Relaxed structures: F-43m InP(111)B on P-3m1 Li2CeP2(0001)

4 cells of InP(111)B on 4 of Li2CeP2(0001), with [1-10] along [11-20]; the film is strained by −0.5% and −0.5% in the plane and +0.4% along its normal. The learned potential PET-MAD placed the film on the substrate, for up to three pairs of terminations. DFT then relaxed up to 6 Å on each side of the interface, with the rest of the substrate held and the rest of the film rigid, and the same atoms of each slab alone.

The interface (16 Ce, 28 In, 32 Li and 60 P atoms), relaxed in r2SCAN+rVV10:
136
Lattice="8.2784 0 0 -4.1392 7.1693 0 0 0 61.44" pbc="T T F"
Li 2.075 1.203 6.744
Li 6.214 1.203 6.744
Li 0.005 4.787 6.744
Li 4.144 4.787 6.744
P 0.005 2.396 7.598
P 4.144 2.396 7.598
P -2.064 5.981 7.598
P 2.075 5.981 7.598
Ce 0.007 0.005 9.145
Ce 4.146 0.005 9.145
Ce -2.063 3.59 9.145
Ce 2.077 3.59 9.145
P 2.073 1.197 10.671
P 6.212 1.197 10.671
P 0.003 4.781 10.671
P 4.142 4.781 10.671
Li 0 2.39 11.625
Li 4.139 2.39 11.625
Li -2.07 5.974 11.625
Li 2.07 5.974 11.625
Li 2.07 1.195 13.225
Li 6.209 1.195 13.225
Li 0 4.78 13.225
Li 4.139 4.78 13.225
P 0 2.39 14.202
P 4.139 2.39 14.202
P -2.07 5.974 14.202
P 2.07 5.974 14.202
Ce 0 0 15.739
Ce 4.139 0 15.739
Ce -2.07 3.585 15.739
Ce 2.07 3.585 15.739
P 2.07 1.195 17.277
P 6.209 1.195 17.277
P 0 4.78 17.277
P 4.139 4.78 17.277
Li 0 2.39 18.254
Li 4.139 2.39 18.254
Li -2.07 5.974 18.254
Li 2.07 5.974 18.254
Li 2.07 1.195 19.854
Li 6.209 1.195 19.854
Li 0 4.78 19.854
Li 4.139 4.78 19.854
P 0 2.39 20.831
P 4.139 2.39 20.831
P -2.07 5.974 20.831
P 2.07 5.974 20.831
Ce 0 0 22.369
Ce 4.139 0 22.369
Ce -2.07 3.585 22.369
Ce 2.07 3.585 22.369
P 2.07 1.195 23.906
P 6.209 1.195 23.906
P 0 4.78 23.906
P 4.139 4.78 23.906
Li 0 2.39 24.883
Li 4.139 2.39 24.883
Li -2.07 5.974 24.883
Li 2.07 5.974 24.883
Li 2.07 1.195 26.484
Li 6.209 1.195 26.484
Li 0 4.78 26.484
Li 4.139 4.78 26.484
P 0.01 2.383 27.448
P 4.131 2.384 27.447
P -2.07 5.983 27.447
P 2.072 5.972 27.467
Ce -2.068 3.582 28.964
Ce 2.07 3.583 28.984
Ce 0.001 7.166 28.984
Ce 4.139 7.166 28.984
P 2.069 1.192 30.403
P 6.21 1.251 30.557
P -0.05 4.747 30.557
P 4.196 4.744 30.568
Li 0.212 2.265 31.567
Li 3.923 2.251 31.571
Li 2.072 5.969 31.64
Li -2.061 6.226 31.573
In 6.191 3.589 32.436
P -0.144 2.464 34.046
P 2.073 5.963 34.044
P 4.258 2.448 34.055
P -2.069 5.828 34.057
In 2.054 1.195 34.72
In 6.201 1.091 35.052
In 0.078 4.824 35.053
In 4.061 4.815 35.053
P 2.076 1.181 37.375
P 6.216 1.181 37.573
P 0.007 4.764 37.574
P 4.147 4.764 37.576
In 2.077 3.57 38.384
In 6.216 3.57 38.384
In 0.007 7.154 38.384
In 4.146 7.154 38.384
P 2.077 3.57 40.932
P 6.216 3.57 40.932
P 0.007 7.154 40.932
P 4.146 7.154 40.932
In 0.007 2.375 41.796
In 4.146 2.375 41.796
In -2.062 5.96 41.796
In 2.077 5.96 41.796
P 0.007 2.375 44.344
P 4.146 2.375 44.344
P -2.062 5.96 44.344
P 2.077 5.96 44.344
In 2.077 1.18 45.208
In 6.216 1.18 45.208
In 0.007 4.765 45.208
In 4.146 4.765 45.208
P 2.077 1.18 47.756
P 6.216 1.18 47.756
P 0.007 4.765 47.756
P 4.146 4.765 47.756
In 2.077 3.57 48.62
In 6.216 3.57 48.62
In 0.007 7.154 48.62
In 4.146 7.154 48.62
P -2.055 3.569 51.179
P 2.084 3.559 51.157
P -4.115 7.158 51.157
P 0.009 7.159 51.157
In 2.086 5.959 51.97
In 0.03 2.365 52.061
In 4.138 2.365 52.063
In -2.052 5.978 52.06
P 0.28 2.22 54.647
P 2.09 5.956 54.577
P -2.047 6.261 54.646
P 3.899 2.227 54.65
In 6.227 1.352 54.767
In -0.134 4.673 54.767
In 4.314 4.678 54.768

The strained slab of F-43m InP(111)B alone (28 In and 28 P atoms), relaxed in r2SCAN+rVV10:
56
Lattice="8.2784 0 0 -4.1392 7.1693 0 0 0 35.84" pbc="T T F"
In 4.122 7.163 6.963
P 4.14 2.374 7.985
P -2.198 6.033 8.249
P 0 2.246 8.259
P 2.181 6.024 8.261
In -0.012 4.771 8.774
In 2.225 1.274 9.183
In 6.049 1.273 9.188
In 4.135 4.582 9.184
P 0 4.762 11.467
P 2.074 1.177 11.704
P 6.209 1.178 11.708
P 4.142 4.759 11.704
In 2.072 3.566 12.503
In 6.211 3.566 12.503
In 0.002 7.151 12.503
In 4.141 7.151 12.503
P 2.072 3.566 15.052
P 6.211 3.566 15.052
P 0.002 7.151 15.052
P 4.141 7.151 15.052
In 0.002 2.372 15.915
In 4.141 2.372 15.915
In -2.067 5.956 15.915
In 2.072 5.956 15.915
P 0.002 2.372 18.463
P 4.141 2.372 18.463
P -2.067 5.956 18.463
P 2.072 5.956 18.463
In 2.072 1.177 19.327
In 6.211 1.177 19.327
In 0.002 4.761 19.327
In 4.141 4.761 19.327
P 2.072 1.177 21.875
P 6.211 1.177 21.875
P 0.002 4.761 21.875
P 4.141 4.761 21.875
In 2.072 3.566 22.739
In 6.211 3.566 22.739
In 0.002 7.151 22.739
In 4.141 7.151 22.739
P 2.079 3.556 25.276
P 6.218 3.566 25.298
P -4.12 7.155 25.276
P 0.004 7.155 25.276
In 2.081 5.956 26.089
In 0.025 2.362 26.18
In 4.133 2.362 26.182
In -2.057 5.974 26.179
P 2.085 5.952 28.696
P 0.275 2.217 28.766
P 3.894 2.223 28.769
P -2.052 6.257 28.765
In 6.222 1.349 28.886
In -0.139 4.67 28.887
In 4.309 4.675 28.887

The interface (16 Ce, 28 In, 32 Li and 60 P atoms), relaxed in r2SCAN+rVV10:
136
Lattice="8.2784 0 0 -4.1392 7.1693 0 0 0 64" pbc="T T F"
Li 2.075 1.203 7.376
Li 6.214 1.203 7.376
Li 0.005 4.787 7.376
Li 4.144 4.787 7.376
P 0.005 2.396 8.229
P 4.144 2.396 8.229
P -2.064 5.981 8.229
P 2.075 5.981 8.229
Ce 0.007 0.005 9.777
Ce 4.146 0.005 9.777
Ce -2.063 3.59 9.777
Ce 2.077 3.59 9.777
P 2.073 1.197 11.303
P 6.212 1.197 11.303
P 0.003 4.781 11.303
P 4.142 4.781 11.303
Li 0 2.39 12.256
Li 4.139 2.39 12.256
Li -2.07 5.974 12.256
Li 2.07 5.974 12.256
Li 2.07 1.195 13.857
Li 6.209 1.195 13.857
Li 0 4.78 13.857
Li 4.139 4.78 13.857
P 0 2.39 14.834
P 4.139 2.39 14.834
P -2.07 5.974 14.834
P 2.07 5.974 14.834
Ce 0 0 16.371
Ce 4.139 0 16.371
Ce -2.07 3.585 16.371
Ce 2.07 3.585 16.371
P 2.07 1.195 17.909
P 6.209 1.195 17.909
P 0 4.78 17.909
P 4.139 4.78 17.909
Li 0 2.39 18.886
Li 4.139 2.39 18.886
Li -2.07 5.974 18.886
Li 2.07 5.974 18.886
Li 2.07 1.195 20.486
Li 6.209 1.195 20.486
Li 0 4.78 20.486
Li 4.139 4.78 20.486
P 0 2.39 21.463
P 4.139 2.39 21.463
P -2.07 5.974 21.463
P 2.07 5.974 21.463
Ce 0 0 23
Ce 4.139 0 23
Ce -2.07 3.585 23
Ce 2.07 3.585 23
P 2.07 1.195 24.538
P 6.209 1.195 24.538
P 0 4.78 24.538
P 4.139 4.78 24.538
Li 0 2.39 25.515
Li 4.139 2.39 25.515
Li -2.07 5.974 25.515
Li 2.07 5.974 25.515
Li 2.07 1.195 27.115
Li 6.209 1.195 27.115
Li 0 4.78 27.115
Li 4.139 4.78 27.115
P 0.012 2.396 28.105
P 4.127 2.395 28.104
P -2.069 5.972 28.119
P 2.068 5.958 28.105
Ce 4.159 0.012 29.611
Ce 8.257 0.009 29.622
Ce 2.068 3.582 29.603
Ce 6.205 3.557 29.611
P 6.207 1.192 31.087
P 2.069 1.213 31.315
P 0.017 4.765 31.342
P 4.118 4.764 31.315
Li -0.101 2.317 32.203
Li 4.229 2.332 32.201
Li 2.077 6.091 32.203
Li -2.088 5.979 32.31
P 2.09 1.139 33.534
P 4.19 4.777 33.535
P -0.058 4.804 33.57
In 7.857 0.235 34.326
In 4.594 0.285 34.371
In 6.182 3.032 34.37
In 2.074 3.573 34.459
P -2.054 3.561 36.906
P 0.015 7.144 36.905
P 4.151 7.147 36.884
P 2.085 3.56 36.978
In -0.014 2.346 37.805
In 4.182 2.35 37.807
In -2.067 5.957 37.765
In 2.087 5.985 37.805
P 0.017 2.364 40.343
P 4.156 2.364 40.343
P -2.053 5.949 40.343
P 2.087 5.949 40.343
In 2.087 1.169 41.206
In 6.226 1.169 41.206
In 0.017 4.754 41.206
In 4.156 4.754 41.206
P 2.087 1.169 43.754
P 6.226 1.169 43.754
P 0.017 4.754 43.754
P 4.156 4.754 43.754
In -2.053 3.559 44.618
In 2.087 3.559 44.618
In -4.122 7.144 44.618
In 0.017 7.144 44.618
P -2.053 3.559 47.166
P 2.087 3.559 47.166
P -4.122 7.144 47.166
P 0.017 7.144 47.166
In 0.017 2.364 48.03
In 4.156 2.364 48.03
In -2.053 5.949 48.03
In 2.087 5.949 48.03
P 0.017 2.364 50.578
P 4.156 2.364 50.578
P -2.053 5.949 50.578
P 2.087 5.949 50.578
In 2.087 1.169 51.352
In 0.017 4.754 51.354
In 4.157 4.755 51.351
In 6.226 1.173 51.686
P 2.09 1.149 53.876
P -0.008 4.763 53.876
P 4.19 4.768 53.873
In 2.094 3.568 54.176
P 6.226 1.169 54.477
In -2.05 3.79 55.085
In -3.92 7.029 55.073
In -0.181 7.028 55.062
P -2.05 5.953 56.653

The strained slab of F-43m InP(111)B alone (28 In and 28 P atoms), relaxed in r2SCAN+rVV10:
56
Lattice="8.2784 0 0 -4.1392 7.1693 0 0 0 38.4" pbc="T T F"
P 2.06 1.245 7.535
P 0.069 4.712 7.531
P 4.068 4.72 7.533
In 2.069 3.558 8.639
In -2.072 4.03 8.63
In -3.736 6.908 8.638
In -0.412 6.907 8.629
P 6.211 3.519 11.139
P 0.034 7.159 11.139
P 4.106 7.16 11.145
P 2.072 3.556 11.187
In 0.018 2.373 12.019
In 4.124 2.371 12.019
In -2.069 5.947 12.005
In 2.069 5.925 12.019
P 0.011 2.354 14.567
P 4.15 2.354 14.567
P -2.059 5.939 14.567
P 2.08 5.939 14.567
In 2.08 1.159 15.43
In 6.219 1.159 15.43
In 0.011 4.744 15.43
In 4.15 4.744 15.43
P 2.08 1.159 17.978
P 6.219 1.159 17.978
P 0.011 4.744 17.978
P 4.15 4.744 17.978
In 2.08 3.549 18.842
In 6.219 3.549 18.842
In 0.011 7.134 18.842
In 4.15 7.134 18.842
P 2.08 3.549 21.39
P 6.219 3.549 21.39
P 0.011 7.134 21.39
P 4.15 7.134 21.39
In 0.011 2.354 22.254
In 4.15 2.354 22.254
In -2.059 5.939 22.254
In 2.08 5.939 22.254
P 0.011 2.354 24.802
P 4.15 2.354 24.802
P -2.059 5.939 24.802
P 2.08 5.939 24.802
In 2.081 1.159 25.576
In 0.011 4.744 25.578
In 4.15 4.745 25.575
In 6.219 1.163 25.91
P 2.084 1.139 28.1
P -0.015 4.753 28.1
P 4.184 4.758 28.096
In 2.087 3.558 28.4
P 6.219 1.159 28.701
In -2.057 3.78 29.309
In -3.926 7.019 29.297
In -0.188 7.018 29.287
P -2.056 5.943 30.877
